Relaxed point defects in BaCa4Te5 (R-3m)

Each is one defect in a periodic cell, named by the atoms that it adds and removes. Nearby atoms may have rearranged, and its site needn't be the most stable one. Unless it was free, the lattice is the bulk crystal's, which may come from another functional.

One Te vacancy (Ba8Ca32Te39, net moment 0.8 μB), relaxed in r2SCAN+rVV10:
79
Lattice="9.1532 0 0 -4.5766 7.9269 0 18.3063 -10.5692 37.5302" pbc="T T T"
Te 4.577 0 0
Te -2.288 3.963 0
Te 2.288 3.963 0
Ba 0 2.64 2.178
Ba 4.577 2.642 2.173
Ba -2.29 6.607 2.178
Ba 2.29 6.607 2.178
Te 2.279 1.316 4.345
Te 6.875 1.316 4.345
Te 0 5.285 4.301
Te 4.577 5.296 4.345
Ca 4.577 0.001 6.124
Ca 9.153 0 6.136
Ca 2.289 3.963 6.124
Ca 6.864 3.963 6.124
Te 6.86 -1.324 7.927
Te 11.446 -1.324 7.927
Te 4.577 2.642 7.919
Te 9.153 2.648 7.927
Ca 9.153 -2.644 9.731
Ca 13.73 -2.642 9.737
Ca 6.863 1.322 9.731
Ca 11.443 1.322 9.731
Te 4.577 0.002 11.538
Te 9.153 0 11.533
Te 2.29 3.963 11.538
Te 6.863 3.963 11.538
Ca 6.865 -1.321 13.344
Ca 11.441 -1.321 13.344
Ca 4.577 2.642 13.346
Ca 9.153 2.642 13.344
Te 13.73 -2.642 15.15
Te 9.153 -2.642 15.151
Te 6.865 1.321 15.151
Te 11.441 1.321 15.151
Ca 11.442 -3.963 16.958
Ca 16.018 -3.963 16.958
Ca 9.153 0 16.959
Ca 13.73 0 16.958
Te 9.153 -5.285 18.765
Te 13.73 -5.285 18.765
Te 6.865 -1.321 18.765
Te 11.441 -1.321 18.765
Ca 9.153 -2.642 20.572
Ca 13.73 -2.642 20.572
Ca 6.865 1.321 20.572
Ca 11.441 1.321 20.572
Te 11.442 -3.963 22.379
Te 16.017 -3.963 22.379
Te 9.153 0 22.38
Te 13.73 -0.001 22.379
Ca 13.73 -5.284 24.186
Ca 18.306 -5.285 24.184
Ca 11.442 -1.321 24.186
Ca 16.018 -1.321 24.186
Te 16.019 -6.605 25.992
Te 20.593 -6.605 25.992
Te 13.73 -2.642 25.997
Te 18.306 -2.644 25.992
Ca 11.44 -3.964 27.799
Ca 16.02 -3.964 27.799
Ca 9.153 0 27.793
Ca 13.73 0.002 27.799
Te 13.73 -5.29 29.604
Te 18.306 -5.285 29.611
Te 11.436 -1.318 29.604
Te 16.023 -1.318 29.604
Ca 16.018 -6.605 31.406
Ca 20.594 -6.605 31.406
Ca 13.73 -2.642 31.394
Ca 18.306 -2.643 31.406
Te 18.306 -7.938 33.185
Te 22.883 -7.927 33.229
Te 16.008 -3.958 33.185
Te 20.604 -3.958 33.185
Ba 20.592 -9.249 35.352
Ba 25.173 -9.249 35.352
Ba 18.306 -5.285 35.358
Ba 22.883 -5.282 35.352
